Relaxed structures: Mg4PbP2As2

In Mg4PbP2As2, every As atom was replaced by Sb or Bi. Each began in the structure of Mg4PbP2As2, and the atoms and the lattice relaxed within its symmetry.

Mg4PbP2As2 (P4/mmm), relaxed in rSCAN (VASP):
{"group": "P4/mmm", "cell": {"a": 4.389, "c": 11.467}, "sites": [["As", "1a", 0, 0, 0], ["As", "1b", 0, 0, 0.5], ["Mg", "4i", 0, 0.5, 0.1476], ["P", "2h", 0.5, 0.5, 0.2466], ["Pb", "1d", 0.5, 0.5, 0.5]]}

Mg4PbP2Sb2 (P4/mmm), unstable to distortion according to a learned potential, relaxed in PBEsol (VASP):
{"group": "P4/mmm", "cell": {"a": 4.521, "c": 11.623}, "sites": [["Mg", "4i", 0, 0.5, 0.16], ["P", "2h", 0.5, 0.5, 0.2528], ["Pb", "1d", 0.5, 0.5, 0.5], ["Sb", "1a", 0, 0, 0], ["Sb", "1b", 0, 0, 0.5]]}

Mg4PbP2Bi2 (P4/mmm), unstable to distortion according to a learned potential, relaxed in PBEsol (VASP):
{"group": "P4/mmm", "cell": {"a": 4.573, "c": 11.695}, "sites": [["Bi", "1a", 0, 0, 0], ["Bi", "1b", 0, 0, 0.5], ["Mg", "4i", 0, 0.5, 0.1634], ["P", "2h", 0.5, 0.5, 0.2532], ["Pb", "1d", 0.5, 0.5, 0.5]]}

Mg4PbP2Bi2 (P4/mmm), unstable to distortion according to a learned potential, relaxed in rSCAN (VASP):
{"group": "P4/mmm", "cell": {"a": 4.593, "c": 11.81}, "sites": [["Bi", "1a", 0, 0, 0], ["Bi", "1b", 0, 0, 0.5], ["Mg", "4i", 0, 0.5, 0.1622], ["P", "2h", 0.5, 0.5, 0.2496], ["Pb", "1d", 0.5, 0.5, 0.5]]}

Mg4PbP2Sb2 (P4/mmm), held on the lattice of Mg4PbP2As2, relaxed in r2SCAN (VASP):
{"group": "P4/mmm", "cell": {"a": 4.393, "c": 11.465}, "sites": [["Mg", "4i", 0, 0.5, 0.1599], ["P", "2h", 0.5, 0.5, 0.2546], ["Pb", "1d", 0.5, 0.5, 0.5], ["Sb", "1a", 0, 0, 0], ["Sb", "1b", 0, 0, 0.5]]}

Mg4PbP2Sb2 (P4/mmm), held on the lattice of Mg4PbP2As2, relaxed in PBEsol (VASP):
{"group": "P4/mmm", "cell": {"a": 4.374, "c": 11.426}, "sites": [["Mg", "4i", 0, 0.5, 0.1609], ["P", "2h", 0.5, 0.5, 0.2579], ["Pb", "1d", 0.5, 0.5, 0.5], ["Sb", "1a", 0, 0, 0], ["Sb", "1b", 0, 0, 0.5]]}
